Relaxed crystal structures

Y6VO12 (R-3), relaxed in r2SCAN:
{"group": "R-3", "cell": {"a": 9.662, "c": 9.26}, "sites": [["Y", "18f", 0.0521, 0.2626, 0.6509], ["V", "3a", 0, 0, 0], ["O", "18f", 0.0377, 0.2252, 0.4023], ["O", "18f", 0.0424, 0.1847, 0.891]]}

La6VO12 (R-3), relaxed in r2SCAN:
{"group": "R-3", "cell": {"a": 10.239, "c": 9.869}, "sites": [["La", "18f", 0.0525, 0.2594, 0.6524], ["V", "3a", 0, 0, 0], ["O", "18f", 0.0397, 0.2291, 0.4058], ["O", "18f", 0.0411, 0.1747, 0.8955]]}

La6CrO12 (R-3), relaxed in r2SCAN:
{"group": "R-3", "cell": {"a": 10.205, "c": 9.884}, "sites": [["La", "18f", 0.0509, 0.2584, 0.65], ["Cr", "3a", 0, 0, 0], ["O", "18f", 0.0393, 0.2288, 0.4057], ["O", "18f", 0.0405, 0.1695, 0.8962]]}

WB6O12 (R-3), relaxed in r2SCAN:
{"group": "R-3", "cell": {"a": 7.609, "c": 16.019}, "sites": [["B", "18f", 0.2611, 0.3267, 0.5334], ["W", "3a", 0, 0, 0], ["O", "18f", 0.1367, 0.3322, 0.4724], ["O", "18f", 0.3199, 0.4573, 0.5986]]}

WB6O12 (R-3), relaxed in r2SCAN:
{"group": "R-3", "cell": {"a": 11.077, "c": 5.701}, "sites": [["B", "18f", 0.2452, 0.2472, 0.7155], ["W", "3a", 0, 0, 0], ["O", "18f", 0.3666, 0.2824, 0.832], ["O", "18f", 0.1199, 0.1545, 0.8104]]}

MoB6O12 (R-3), relaxed in r2SCAN:
{"group": "R-3", "cell": {"a": 11.016, "c": 5.73}, "sites": [["B", "18f", 0.2449, 0.2481, 0.7168], ["Mo", "3a", 0, 0, 0], ["O", "18f", 0.3665, 0.2826, 0.8332], ["O", "18f", 0.1186, 0.1562, 0.8123]]}

UB6O12 (R-3), relaxed in r2SCAN:
{"group": "R-3", "cell": {"a": 11.391, "c": 5.845}, "sites": [["B", "18f", 0.2503, 0.2545, 0.7087], ["U", "3a", 0, 0, 0], ["O", "18f", 0.3678, 0.2899, 0.824], ["O", "18f", 0.1267, 0.1686, 0.804]]}

NpB6O12 (R-3), relaxed in r2SCAN:
{"group": "R-3", "cell": {"a": 11.25, "c": 5.889}, "sites": [["B", "18f", 0.2481, 0.2558, 0.7148], ["Np", "3a", 0, 0, 0], ["O", "18f", 0.3651, 0.2876, 0.8317], ["O", "18f", 0.1207, 0.1714, 0.8057]]}

UB6O12 (P-1), relaxed in r2SCAN:
{"group": "P-1", "cell": {"a": 6.604, "b": 6.464, "c": 12.902, "alpha": 91.76, "beta": 89.11, "gamma": 120.17}, "sites": [["U", "2i", 0.773, 0.5705, 0.1713], ["B", "2i", 0.4477, 0.9052, 0.1723], ["B", "2i", 0.1819, 0.468, 0.1745], ["B", "2i", 0.2698, 0.1529, 0.2273], ["B", "2i", 0.8637, 0.0694, 0.2178], ["B", "2i", 0.6761, -0.0103, 0.3977], ["B", "2i", 0.3299, 0.0322, 0.4037], ["O", "2i", 0.229, 0.6997, 0.1619], ["O", "2i", 0.0337, -0.0073, 0.1861], ["O", "2i", 0.644, 0.8857, 0.1676], ["O", "2i", 0.3445, 0.4058, 0.1941], ["O", "2i", 0.4563, 0.1205, 0.1753], ["O", "2i", 0.9462, 0.3093, 0.1726], ["O", "2i", 0.7851, 0.573, 0.3068], ["O", "2i", 0.7631, 0.5576, 0.0346], ["O", "2i", 0.8461, 0.0846, 0.326], ["O", "2i", 0.2781, 0.1519, 0.3358], ["O", "2i", 0.447, 0.9145, 0.3688], ["O", "2i", 0.7341, 0.9706, 0.4958]]}

UB6O12 (P21/c), relaxed in r2SCAN:
{"group": "P2_1/c", "cell": {"a": 6.575, "b": 19.288, "c": 12.616, "beta": 121.41}, "sites": [["U", "4e", 0.2659, 0.2464, 0.7747], ["B", "4e", 0.9335, 0.2732, 0.936], ["B", "4e", 0.6689, 0.2692, 0.2204], ["B", "4e", 0.7678, 0.3119, 0.069], ["B", "4e", 0.3486, 0.3141, 0.014], ["B", "4e", 0.1482, 0.4341, 0.9718], ["B", "4e", 0.8443, 0.434, 0.0328], ["O", "4e", 0.7119, 0.2569, 0.8327], ["O", "4e", 0.5221, 0.2912, -0.0205], ["O", "4e", 0.1276, 0.2757, 0.9241], ["O", "4e", 0.839, 0.2231, 0.6924], ["O", "4e", 0.9486, 0.2188, 0.5465], ["O", "4e", 0.4358, 0.2138, 0.6428], ["O", "4e", 0.2127, 0.3318, 0.7192], ["O", "4e", 0.3226, 0.1606, 0.8278], ["O", "4e", 0.3194, 0.3859, 0.0062], ["O", "4e", 0.7955, 0.3836, 0.0903], ["O", "4e", 0.9318, 0.416, 0.9575], ["O", "4e", 0.1949, 0.4992, 0.9486]]}
